Relaxed surfaces of KNbTe2 (P63/mmc)

Miller indices refer to the conventional cell with roughly a = 3.9 Å, c = 17.6 Å. A slab's termination, or an adsorbate's site, needn't be the most stable one. Unless it was free, the lattice is the bulk crystal's, which may come from another functional.

A (0001) slab (4 K, 4 Nb and 8 Te atoms), relaxed in r2SCAN:
16
Lattice="3.8721 0 0 0 6.7067 0 0 0 33.0405" pbc="T T F"
K 0 6.683 7.975
Te 0 2.262 10.396
Te 1.936 5.565 10.43
Nb 0 0.018 12.14
Nb 1.936 3.336 12.152
Te 0 2.233 13.897
Te 1.936 5.591 13.882
K 1.936 3.359 16.523
K 0 6.701 16.518
Te 1.936 1.12 19.143
Te 0 4.469 19.158
Nb 0 0.017 20.889
Nb 1.936 3.335 20.901
Te 1.936 1.091 22.644
Te 0 4.495 22.611
K 1.936 3.377 25.066

A (0001) slab (2 K, 2 Nb and 4 Te atoms), relaxed in r2SCAN with the first 3 atoms held:
8
Lattice="3.8721 0 0 -1.9361 3.3534 0 0 0 30.4111" pbc="T T F"
K 0 0 13.891
Te 0 2.236 16.52
Nb 0 0 18.261
Te 1.936 1.118 7.784
Nb 0 0 9.518
Te 1.936 1.118 11.271
Te 0 2.236 20.005
K 0 0 22.62

A (10-11) slab (16 K, 16 Nb and 32 Te atoms), relaxed in r2SCAN with the first 26 atoms held:
64
Lattice="7.7443 0 0 1.9361 17.7993 0 0 0 28.7332" pbc="T T F"
Te 3.872 10.745 12.118
Te 7.744 10.745 12.118
Te 3.872 1.74 12.666
Te 7.744 1.74 12.666
K 1.936 7.952 12.72
K 5.808 7.952 12.72
Te 3.872 14.164 12.773
Te 7.744 14.164 12.773
Te 3.872 5.159 13.322
Te 7.744 5.159 13.322
Nb 1.936 12.244 13.543
Nb 5.808 12.244 13.543
K 1.936 16.536 14.367
K 5.808 16.536 14.367
Nb 3.872 3.028 15.19
Nb 7.744 3.028 15.19
Te 1.936 10.113 15.411
Te 5.808 10.113 15.411
Te 1.936 1.108 15.96
Te 5.808 1.108 15.96
K 3.872 7.32 16.013
K 7.744 7.32 16.013
Te 1.936 13.532 16.067
Te 5.808 13.532 16.067
Te 1.936 4.527 16.616
Te 5.808 4.527 16.616
K 2.815 17.288 7.303
Te 6.263 2.207 8.105
Te 1.943 11.393 8.831
K 7.828 8.621 8.911
Te 5.816 11.338 8.862
K 3.867 8.623 8.951
Te 2.186 2.058 9.359
Te 1.91 14.832 9.516
Te 5.79 14.796 9.468
Nb 4.447 3.672 9.581
Te 2.112 5.571 9.793
Te 5.927 5.92 10.001
Nb 7.645 3.704 10.093
Nb 3.874 12.869 10.282
Nb 7.735 12.865 10.282
K 7.624 17.529 10.421
K 3.868 17.057 11.099
Nb 2.128 3.613 11.882
Nb 5.621 3.707 11.936
Nb 7.931 11.565 16.798
Nb 3.681 11.659 16.851
K 3.876 16.014 17.634
K 7.864 15.542 18.312
Nb 1.934 2.403 18.452
Nb 5.817 2.407 18.451
Nb 5.907 11.568 18.64
Te 7.625 9.353 18.733
Te 3.696 9.701 18.941
Te 3.898 0.441 19.217
Nb 1.362 11.601 19.152
Te 7.762 0.476 19.265
Te 3.622 13.215 19.374
K 1.941 6.649 19.783
K 5.724 6.651 19.822
Te 3.866 3.879 19.903
Te 7.736 3.934 19.871
Te 7.289 13.065 20.629
K 4.93 15.784 21.431
